Relaxed surfaces of Ca2PdNa7 (P4/nmm)

Miller indices refer to the conventional cell with roughly a = 3.6 Å, c = 51.3 Å. A slab's termination, or an adsorbate's site, needn't be the most stable one. Unless it was free, the lattice is the bulk crystal's, which may come from another functional.

A (001) slab (4 Ca, 14 Na and 2 Pd atoms), relaxed in r2SCAN with the first 16 atoms held:
20
Lattice="3.6362 0 0 0 3.6362 0 0 0 64.1577" pbc="T T F"
Na 0 1.818 13.045
Na 1.818 0 15.821
Na 0 1.818 18.597
Na 1.818 0 21.37
Na 0 1.818 24.145
Na 1.818 0 26.918
Na 0 1.818 29.694
Na 1.818 0 32.47
Na 0 1.818 35.245
Na 1.818 0 38.005
Na 0 1.818 40.794
Ca 1.818 0 43.798
Pd 0 1.818 45.443
Ca 1.818 0 47.123
Ca 0 1.818 50.318
Pd 1.818 0 51.998
Na 0 1.818 7.542
Na 1.818 0 10.276
Ca 0 1.818 53.651
Na 1.818 0 56.572

A (001) slab (4 Ca, 14 Na and 2 Pd atoms), relaxed in r2SCAN with the first 15 atoms held:
20
Lattice="3.6362 0 0 0 3.6362 0 0 0 63.9423" pbc="T T F"
Na 1.818 0 13.058
Na 0 1.818 15.833
Na 1.818 0 18.61
Na 0 1.818 21.385
Na 1.818 0 24.159
Na 0 1.818 26.933
Na 1.818 0 29.707
Na 0 1.818 32.482
Na 1.818 0 35.259
Na 0 1.818 38.034
Na 1.818 0 40.794
Na 0 1.818 43.582
Ca 1.818 0 46.586
Pd 0 1.818 48.232
Ca 1.818 0 49.912
Na 1.818 0 7.553
Na 0 1.818 10.289
Ca 0 1.818 53.115
Pd 1.818 0 54.85
Ca 0 1.818 56.419

A (111) slab (16 Ca, 56 Na and 8 Pd atoms), relaxed in r2SCAN with the first 31 atoms held:
80
Lattice="5.1424 0 0 2.5712 51.9898 0 0 0 25.155" pbc="T T F"
Na 3.857 27.126 10.627
Na 6.428 29.896 10.764
Na 3.857 32.668 10.901
Na 6.428 35.442 11.039
Na 3.857 38.213 11.176
Na 6.428 40.969 11.312
Na 3.857 43.755 11.45
Ca 6.428 46.755 11.599
Pd 3.857 48.399 11.68
Ca 6.428 50.077 11.763
Ca 1.286 1.277 11.921
Pd 3.857 2.955 12.005
Ca 1.286 4.599 12.086
Na 3.857 7.599 12.234
Na 1.286 10.385 12.372
Na 3.857 13.141 12.509
Na 1.286 15.912 12.646
Na 3.857 18.686 12.783
Na 1.286 21.458 12.921
Na 3.857 24.228 13.058
Na 6.428 26.999 13.195
Na 3.857 29.769 13.332
Na 6.428 32.541 13.47
Na 3.857 35.314 13.607
Na 6.428 38.086 13.744
Na 3.857 40.842 13.881
Na 6.428 43.627 14.018
Ca 3.857 46.628 14.167
Pd 6.428 48.272 14.248
Ca 3.857 49.95 14.332
Ca 3.857 1.15 14.489
Na 1.286 16.262 7.412
Na 3.857 19 7.527
Na 1.286 21.737 7.666
Na 3.857 24.509 7.84
Na 6.428 27.275 8.018
Na 3.857 30.038 8.165
Na 6.428 32.802 8.301
Na 3.857 35.583 8.441
Na 6.428 38.359 8.574
Na 3.857 41.126 8.698
Na 6.428 43.908 8.853
Ca 3.857 46.874 9.06
Ca 3.857 50.243 9.222
Ca 3.857 1.367 9.378
Pd 6.428 48.529 9.383
Ca 3.857 4.736 9.553
Na 1.286 7.702 9.636
Pd 1.286 3.052 9.709
Na 3.857 10.506 9.721
Na 1.286 13.271 9.826
Na 3.857 16.02 9.985
Na 1.286 18.801 10.121
Na 3.857 21.586 10.272
Na 1.286 24.357 10.424
Ca 3.857 4.522 14.595
Pd 1.286 2.847 14.701
Na 1.286 7.5 14.846
Na 3.857 10.277 15.032
Na 1.286 13.021 15.184
Na 3.857 15.757 15.334
Na 1.286 18.538 15.415
Na 3.857 21.336 15.515
Na 1.286 24.105 15.656
Na 3.857 26.87 15.796
Na 6.428 29.642 15.933
Na 3.857 32.408 16.069
Na 6.428 35.187 16.203
Na 3.857 37.965 16.342
Na 6.428 40.734 16.492
Pd 3.857 48.17 16.548
Na 3.857 43.521 16.617
Ca 6.428 46.494 16.705
Pd 3.857 2.751 16.825
Ca 6.428 49.86 16.878
Ca 1.286 1.011 17.068
Ca 1.286 4.399 17.203
Na 3.857 7.316 17.442
Na 1.286 10.044 17.645
Na 3.857 12.787 17.762
